Relaxed structures: amorphous Si50S50

A learned potential made each cell by melting and quenching, and DFT then relaxed it at 0 K.

A cell of the glass, with its volume free (50 S and 50 Si atoms), relaxed in r2SCAN+rVV10:
100
Lattice="13.9875 0 0 0 13.9875 0 0 0 13.9875" pbc="T T T"
Si 12.644 1.292 0.073
Si 10.426 4.491 0.449
Si 1.965 5.622 0.498
Si 11.456 7.973 1.005
S 1.137 8.976 1.105
Si 13.834 5.024 1.44
Si 7.188 6.759 1.615
Si 4.968 7.684 1.637
S 8.271 10.22 1.671
S 13.1 0.194 1.846
S 6.988 4.6 1.861
Si 9.156 13.382 2.125
S 9.865 1.443 2.261
Si 3.412 6.013 2.338
Si 9.99 9.129 2.437
Si 12.476 6.557 2.583
S 7.08 13.649 2.596
S 4.879 9.559 2.718
Si 10.85 4.858 2.806
S 0.242 3.502 2.968
Si 5.211 4.697 3.058
Si 11.726 1.086 3.254
Si 6.85 10.064 3.315
Si 8.561 7.541 3.421
S 11.246 10.43 3.635
S 4.731 2.755 3.845
Si 12.284 3.319 3.822
Si 10.181 12.263 3.931
Si 6.931 12.213 4.147
Si 2.136 5.528 4.245
Si 9.507 5.764 4.568
S 5.849 6.058 4.61
S 0.846 7.247 4.769
S 11.617 13.615 4.809
S 7.623 8.831 4.857
S 5 12.556 4.972
S 8.642 12.214 5.429
Si 3.919 6.045 5.655
S 10.928 6.889 5.785
Si 5.163 2.95 5.932
S 12.208 3.431 6.009
S 7.316 2.912 6.28
Si 8.122 4.899 6.367
Si 1.374 7.089 6.785
S 4.112 1.346 6.903
Si 5.157 13.497 6.857
S 4.182 4.429 7.048
Si 11.628 5.287 6.957
S 3.449 7.628 7.053
S 7.026 6.396 7.453
S 1.009 5.137 7.693
S 7.072 13.641 7.745
S 13.884 8.181 7.885
S 9.801 4.44 7.959
S 4.148 12.213 8.267
Si 13.304 6.185 8.462
Si 5.951 12.648 9.278
Si 6.956 5.527 9.425
S 10.234 12.255 9.55
S 13.014 0.236 9.65
S 5.986 3.651 9.686
Si 9.231 5.676 9.741
S 9.73 7.764 9.765
S 7.018 10.919 9.949
S 2.111 1.486 10.286
S 8.614 1.726 10.299
S 11.554 3.088 10.502
S 12.689 9.595 10.58
S 2.765 5.127 10.727
S 5.507 0.078 10.799
S 5.828 6.718 10.761
Si 0.705 0.011 10.893
Si 12.922 6.153 10.861
Si 8.554 12.088 10.881
Si 11.721 13.031 10.89
Si 4.85 4.83 11.027
S 1.246 11.991 11.202
Si 10.648 6.501 11.303
Si 7.554 0.188 11.361
S 1.866 8.41 11.645
Si 13.18 11.356 11.65
Si 13.109 3.956 11.717
Si 10.043 2.244 11.802
Si 1.189 2.724 11.82
Si 13.745 8.174 11.802
Si 10.971 0.322 12.729
Si 2.706 4.257 12.726
S 9.102 11.213 12.751
S 4.8 3.828 12.915
S 0.603 0.907 12.978
S 8.96 3.436 13.198
S 7.466 0.3 13.465
Si 10.092 6.669 13.595
S 7.974 7.129 13.627
S 4.389 8.172 13.601
Si 2.277 7.815 13.67
S 12.843 11.143 13.735
Si 9.249 13.114 13.776
Si 12.574 3.681 13.972
Si 13.277 9.028 13.982

A cell of the glass, with its volume free (50 S and 50 Si atoms), relaxed in r2SCAN+rVV10:
100
Lattice="13.4232 0 0 0 13.4232 0 0 0 13.4232" pbc="T T T"
Si 8.671 3.021 0.198
S 11.984 9.434 0.293
Si 9.716 12.796 0.28
Si 7.451 12.638 0.491
Si 13.324 7.751 0.649
Si 11.983 5.804 0.662
Si 0.066 3.063 1.011
Si 9.676 6.116 1.082
Si 10.034 1.441 1.314
S 1.168 11.875 1.286
S 8.533 4.44 1.841
Si 3.375 8.983 1.83
Si 8.879 9.46 1.848
Si 12.343 1.281 1.875
Si 10.554 11.319 1.94
S 4.963 7.532 2.013
Si 12.74 12.394 2.261
Si 1.359 7.869 2.496
Si 12.727 4.651 2.562
S 9.63 7.599 2.647
Si 7.508 12.115 2.785
S 2.95 4.448 2.895
S 7.29 10.038 3.188
S 3.61 10.629 3.155
S 5.957 3.048 3.377
Si 1.255 5.662 3.36
Si 9.355 1.433 3.573
S 12.872 1.929 3.909
Si 9.756 12.561 3.961
S 6.066 13.095 3.973
S 0.569 9.037 4.118
S 11.224 4.788 4.17
Si 7.123 1.532 4.28
S 13.419 12.215 4.288
Si 11.051 2.712 4.684
Si 2.46 9.793 4.742
Si 3.03 4.41 5.035
Si 5.284 3.148 5.42
Si 11.686 12.738 5.428
S 1.314 5.523 5.53
S 3.297 2.383 5.672
S 3.677 8.347 5.738
S 8.614 11.954 5.737
S 4.883 5.181 5.833
S 10.167 8.611 5.876
S 2.304 11.277 6.256
S 6.816 2.041 6.369
Si 11.501 1.405 6.636
S 8.937 5.268 6.572
S 6.875 8.021 6.726
Si 9.814 10.541 6.763
Si 8.877 7.363 7.035
S 11.775 11.281 7.044
Si 3.714 9.955 7.134
S 5.508 11.096 7.26
S 0.063 1.799 7.384
Si 6.824 9.649 8.088
S 10.024 1.183 8.203
Si 9.541 5.184 8.632
S 8.721 10.484 8.608
S 11.553 4.525 8.957
S 9.56 7.274 9.032
S 2.855 9.31 8.961
Si 13.414 0.886 9.315
S 0.852 12.335 9.317
S 1.62 5.017 9.392
S 4.899 6.196 9.357
S 4.581 2.905 9.5
S 8.092 4.064 9.735
Si 11.173 1.216 10.03
Si 4.331 8.182 9.999
S 6.226 9.132 10.061
Si 3.595 4.71 10.162
S 1.426 1.803 10.641
S 0.194 8.709 10.731
S 11.195 11.026 10.748
S 4.127 12.97 10.689
Si 11.265 3.491 10.842
Si 2.02 13.184 10.915
S 7.101 1.023 10.981
Si 5.012 1.489 11.062
Si 1.206 5.275 11.492
Si 9.195 4.259 11.589
Si 10.886 12.929 11.669
S 8.93 8.392 11.837
Si 12.828 10.288 11.919
Si 1.288 7.507 12.167
Si 3.628 8.13 12.236
S 3.163 4.705 12.255
Si 12.788 4.194 12.5
Si 8.583 6.393 12.509
S 12.666 0.279 12.627
Si 0.72 12.128 12.632
S 6.506 5.832 12.652
S 6.664 11.076 12.651
Si 6.905 1.399 13.118
S 4.855 2.075 13.112
Si 7.558 9.218 13.295
S 3.39 9.992 13.327
Si 5.662 7.643 13.407

A cell of the glass, with its volume free (50 S and 50 Si atoms), relaxed in r2SCAN+rVV10:
100
Lattice="13.4294 0 0 0 13.4294 0 0 0 13.4294" pbc="T T T"
Si 9.652 5.924 0.427
Si 11.241 4.197 0.566
Si 0.244 9.43 0.935
S 4.473 10.738 1.048
Si 5.441 3.545 1.175
S 3.33 3.257 1.422
S 6.747 1.85 1.505
S 12.005 8.261 1.53
Si 2.54 0.246 1.879
Si 11.499 0.177 1.988
S 10.758 11.582 2.036
S 8.812 6.664 2.209
Si 3.021 11.478 2.419
S 5.8 5.212 2.45
Si 0.312 0.341 2.642
Si 11.891 3.626 2.76
S 1.619 6.594 2.815
Si 1.136 10.245 2.916
Si 8.1 2.616 2.978
Si 7.843 4.977 3.115
Si 10.334 1.85 3.188
Si 0.378 2.49 3.54
Si 2.646 3.262 3.533
S 6.178 9.401 3.73
S 11.706 5.454 3.916
Si 1.328 8.287 4.103
S 9.801 9.135 4.115
Si 10.316 11.211 4.073
Si 0.286 12.037 4.198
Si 2.597 5.464 4.332
S 3.983 11.902 4.446
S 8.421 11.991 4.716
Si 7.956 9.898 4.838
S 7.231 2.196 4.909
S 12.832 8.382 5.051
S 3.741 2.292 5.15
S 8.22 5.448 5.185
S 4.278 6.489 5.19
Si 4.721 9.946 5.239
S 11.896 11.894 5.365
Si 10.581 2.04 5.506
Si 3.099 8.263 5.61
Si 12.863 2.687 5.702
Si 12.765 4.995 5.737
Si 2.108 12.337 5.733
Si 8.686 3.463 5.87
S 1.409 5.464 6.121
Si 2.493 1.169 6.513
S 7.784 9.023 6.759
S 9.83 0.56 6.886
Si 13.046 7.879 7.124
S 0.717 2.068 7.303
Si 5.881 9.871 7.285
S 2.221 10.955 7.301
S 11.901 6.056 7.394
Si 1.869 8.395 7.63
S 11.688 9.55 7.87
S 8.454 3.659 7.984
S 3.637 0.828 8.357
Si 9.484 1.871 8.514
S 5.059 4.12 8.451
S 6.257 11.499 8.603
S 13.135 12.811 8.723
Si 4.832 8.526 8.92
S 6.542 7.178 9.126
Si 12.954 10.773 9.294
S 11.353 2.409 9.403
Si 2.863 7.422 9.434
Si 3.942 2.631 9.469
Si 3.728 5.292 9.631
S 8.215 0.797 9.849
S 9.166 10.912 9.762
Si 1.201 9.218 9.917
Si 11.811 0.415 10.068
S 2.267 3.811 10.108
Si 11.002 9.909 10.056
S 9.932 6.346 10.283
S 13.35 7.426 10.263
Si 5.5 10.291 10.274
Si 9.706 12.856 10.521
Si 11.368 7.821 11.052
Si 6.547 7.18 11.235
S 4.687 12.009 11.191
S 4.935 2.074 11.321
S 7.679 3.961 11.36
S 4.748 5.817 11.766
Si 8.463 5.916 11.83
S 12.845 0.637 11.922
S 6.479 9.182 11.958
Si 1.673 10.034 12.103
Si 5.722 3.87 12.212
S 9.613 12.7 12.636
Si 3.376 11.551 12.803
S 12.767 5.29 12.924
S 13.227 10.857 12.863
S 10.156 2.619 13.039
S 2.65 0.08 13.131
Si 11.113 0.713 13.173
Si 11.57 7.076 13.259
S 1.776 8.297 13.38

A cell of the glass, with its volume free (50 S and 50 Si atoms), relaxed in r2SCAN+rVV10:
100
Lattice="13.5999 0 0 0 13.5999 0 0 0 13.5999" pbc="T T T"
S 1.463 1.641 0.02
S 9.631 3.964 0.029
Si 12.123 6.312 0.066
S 11.327 10.858 0.175
S 8.043 9.366 0.381
S 1.603 8.988 0.732
Si 5.098 11.656 0.653
S 7.857 6.217 1.407
S 0.641 12.522 1.59
S 5.654 13.521 1.565
Si 0.346 1.015 1.701
Si 9.646 5.116 1.855
S 11.908 1.446 2.088
S 11.397 6.343 2.094
S 4.614 10.133 2.088
S 8.321 2.062 2.488
S 4.902 3.112 2.739
S 1.288 2.577 3.005
Si 5.135 13.226 3.637
Si 9.288 3.613 3.67
Si 6.717 2.505 3.791
Si 3.303 2.346 3.892
S 7.483 10.638 3.936
Si 5.39 10.918 3.96
S 9.936 12.969 4.035
Si 11.625 0.692 4.143
S 3.148 0.244 4.17
S 2.175 10.518 4.322
S 7.532 4.191 4.802
S 6.333 0.779 4.983
S 11.517 9.984 5.014
Si 0.77 2.97 5.149
S 12.728 4.25 5.053
Si 11.066 2.801 5.164
S 2.749 3.765 5.417
Si 3.863 10.193 5.641
Si 13.283 13.335 5.556
Si 10.2 11.561 5.691
Si 1.06 11.409 5.923
Si 8.147 10.351 5.987
S 8.062 8.226 6.093
S 3.936 8.14 6.345
S 0.666 1.401 6.545
Si 12.962 9.99 6.601
S 10.593 5.966 6.904
S 8.4 1.772 7.095
S 13.488 8.023 7.069
Si 11.641 12.705 7.136
Si 10.317 2.665 7.421
Si 2.939 11.516 7.445
S 6.871 11.263 7.464
S 4.278 13.06 7.998
S 6.089 4.401 8.072
Si 11.66 7.362 8.105
Si 8.112 7.901 8.257
S 12.449 11.134 8.343
Si 4.398 8.607 8.379
Si 9.827 4.652 8.607
Si 11.098 0.762 8.658
Si 10.109 9.037 8.764
Si 6.505 9.565 8.756
Si 7.705 5.617 8.939
S 2.719 9.953 9.075
Si 8.293 1.46 9.203
S 3.389 2.601 9.25
S 1.435 13.191 9.426
S 9.431 13.297 9.537
Si 5.469 3.097 9.638
S 12.812 6.271 9.572
Si 3.338 0.503 9.661
S 6.288 1.109 9.674
S 4.133 6.935 9.662
S 0.12 2.684 10.345
S 8.898 3.066 10.342
Si 11.154 5.244 10.448
Si 12.413 0.997 10.579
Si 5.903 9.796 10.998
Si 10.403 8.942 11.091
S 0.262 10.715 11.149
Si 6.972 5.614 11.229
Si 3.586 10.241 11.207
Si 0.231 12.847 11.233
Si 5.516 7.481 11.303
S 5.512 4.058 11.547
S 1.334 7.297 11.567
S 4.139 0.33 11.655
Si 12.246 3.546 11.682
Si 10.404 6.787 12.074
Si 12.304 9.711 12.225
S 11.301 1.691 12.251
S 8.371 12.166 12.361
Si 2.759 8.462 12.595
Si 3.418 12.129 12.592
Si 9.506 10.366 12.748
Si 6.852 10.789 12.93
Si 8.545 5.734 13
Si 0.05 8.039 13.137
S 4.488 7.363 13.196
Si 1.415 13.116 13.241
S 13.247 4.5 13.323

A cell of the glass, with its volume free (50 S and 50 Si atoms), relaxed in r2SCAN+rVV10:
100
Lattice="13.8257 0 0 0 13.8257 0 0 0 13.8257" pbc="T T T"
S 2.745 10.178 0.12
Si 12.663 10.336 0.141
Si 11.663 3.175 0.39
S 4.642 6.06 0.537
Si 5.999 4.396 0.579
S 5.057 12.438 0.738
S 1.348 3.057 0.818
Si 7.032 13.242 0.895
Si 13.694 13.572 0.883
Si 13.424 2.007 1.45
S 4.718 2.999 1.552
S 7.782 4.725 1.715
Si 0.413 6.419 1.742
Si 11.885 6.343 1.925
S 8.467 11.947 1.858
S 11.045 4.385 2.062
S 7.117 1.028 2.249
Si 3.891 4.871 2.168
Si 2.253 10.271 2.213
Si 12.609 9.935 2.414
Si 1.627 4.417 2.514
Si 1.067 12.406 2.595
Si 0.679 8.555 2.786
S 10.581 9.482 2.798
S 4.248 9.99 2.993
Si 8.287 13.454 3.354
S 13.148 2.053 3.587
S 13.027 11.761 3.649
Si 11.093 7.644 3.767
Si 1.428 2.506 4.047
S 4.946 5.384 3.962
Si 2.034 0.175 4.056
S 9.983 0.611 4.162
S 9.236 6.948 4.499
S 3.974 13.289 4.58
Si 3.943 9.187 4.986
Si 3.863 6.827 5.094
Si 0.843 8.113 5.071
S 1.805 6.174 5.205
S 7.375 12.844 5.191
S 10.198 3.746 5.329
Si 12.416 7.993 5.685
Si 13.812 11.418 5.773
Si 8.64 0.601 5.872
Si 2.025 10.06 5.934
S 7.419 9.455 5.968
S 10.264 11.067 6.025
S 7.257 2.256 6.078
S 1.983 2.945 6.076
Si 10.006 5.717 6.05
Si 0.935 13.507 6.083
Si 3.064 12.469 6.424
Si 5.572 8.796 6.81
Si 12.057 10.131 6.756
Si 8.794 3.459 6.91
S 11.916 6.279 6.863
S 5.056 6.705 6.873
Si 0.617 1.686 7.211
S 12.593 2.625 7.286
Si 8.862 10.173 7.379
S 8.418 5.481 7.458
S 2.159 8.969 7.758
S 4.471 13.416 7.808
Si 9.626 0.558 8.02
S 11.444 13.434 8.406
S 9.745 8.579 8.533
S 9.567 2.603 8.699
S 5.711 8.862 8.975
Si 11.538 9.711 9.053
S 7.903 13.629 9.078
S 0.988 1.268 9.226
Si 2.705 10.453 9.189
Si 8.373 11.568 9.219
Si 12.553 1.68 9.32
Si 4.425 12.079 9.437
S 0.852 11.522 9.603
Si 6.286 10.73 9.877
S 13.136 6.403 10.422
Si 10.345 11.22 10.535
Si 12.78 8.504 10.652
S 2.789 9.05 10.832
Si 0.837 9.867 10.979
S 4.069 13.182 11.269
S 11.071 13.055 11.592
S 6.053 10.342 11.978
S 9.636 9.882 12.093
S 12.623 3.755 12.383
Si 12.985 5.849 12.498
Si 5.598 12.36 12.511
S 6.859 3.771 12.568
Si 11.461 8.888 12.582
S 7.391 13.557 12.647
S 9.427 5.934 12.667
S 0.703 12.994 12.716
Si 0.916 10.798 13.097
Si 12.266 12.481 13.231
S 0.949 6.579 13.465
S 9.784 2.355 13.615
Si 11.161 6.814 13.573
Si 8.651 4.198 13.68

A cell of the glass, with its volume free (50 S and 50 Si atoms), relaxed in r2SCAN+rVV10:
100
Lattice="13.5593 0 0 0 13.5593 0 0 0 13.5593" pbc="T T T"
S 5.487 3.222 0.032
S 8.347 6.619 0.303
Si 10.071 3.636 0.358
S 5.679 13.444 0.579
S 11.595 5.146 0.675
Si 10.404 6.909 0.792
Si 4.141 7.412 1.002
Si 10.808 13.229 1.05
S 13.088 2.349 1.097
S 8.734 12.883 1.174
Si 3.699 0.461 1.309
Si 3.067 5.371 1.317
S 2.981 9.096 1.584
Si 8.813 10.767 1.572
S 1.029 5.816 1.83
S 6.751 10.322 1.77
S 9.163 3.009 2.237
S 5.874 7.084 2.223
S 3.254 12.14 2.231
S 0.258 10.954 2.749
Si 10.797 7.689 3.024
S 11.49 13.416 3.112
Si 1.267 1.296 3.204
Si 3.481 1.841 3.21
Si 3.819 4.147 3.157
Si 10.136 9.922 3.316
Si 1.573 12.601 3.485
S 9.08 6.318 3.616
S 5.9 4.047 3.743
Si 2.9 8.571 3.687
Si 11.954 11.398 3.694
Si 9.902 4.242 3.806
Si 1.378 6.733 3.763
S 7.174 0.845 3.925
Si 6.509 10.094 3.915
Si 5.218 8.119 3.966
Si 5.49 2.043 4.49
Si 12.755 7.403 4.52
Si 12.126 4.144 4.596
Si 0.322 2.656 4.798
Si 2.662 5.138 4.947
Si 8.567 10.04 5.035
S 5.492 11.57 5.091
Si 2.011 9.992 5.407
S 2.083 12.116 5.486
Si 7.057 12.974 5.488
S 8.725 3.806 5.566
S 8.962 12.07 5.613
Si 8.12 5.857 5.663
Si 5.835 6.833 5.8
Si 13.321 9.379 5.831
S 12.129 11.184 5.825
S 12.017 2.375 5.858
S 12.229 5.863 5.912
S 1.61 3.734 6.16
S 3.987 5.934 6.482
Si 5.506 1.913 6.875
S 9.354 6.873 7.032
Si 8.296 8.725 6.994
S 3.038 9.475 7.226
S 6.854 0.331 7.395
S 6.219 8.304 7.353
S 3.601 1.387 7.668
S 6.294 3.73 7.71
S 13.29 8.807 7.921
S 9.184 10.036 8.388
Si 1.452 9.933 8.58
S 1.041 12.005 8.971
Si 3.645 2.341 9.574
S 9.08 3.817 9.586
S 1.705 3.239 9.705
Si 5.434 3.936 9.671
S 4.701 5.964 9.729
S 11.627 6.197 10.218
S 8.173 7.227 10.22
Si 9.507 8.895 10.203
S 2.225 9.433 10.508
S 4.261 12.312 10.504
Si 9.612 5.658 10.576
Si 11.803 8.339 10.647
Si 2.255 11.573 10.695
Si 7.439 3.575 11.004
Si 3.911 0.738 11.236
S 8.829 10.458 11.545
S 7.616 1.474 11.585
S 12.322 1.487 11.594
Si 1.697 3.892 11.746
S 1.621 6.064 11.737
Si 3.826 6.067 11.667
S 4.743 7.785 12.541
Si 5.724 1.318 12.588
Si 8.701 4.925 12.551
S 1.446 12.147 12.59
Si 0.468 2.149 12.745
Si 2.269 0.564 12.905
Si 3.686 4.183 12.958
S 11.346 8.435 13.089
Si 10.065 10.246 13.237
Si 11.376 1.727 13.505
S 11.705 11.634 13.475
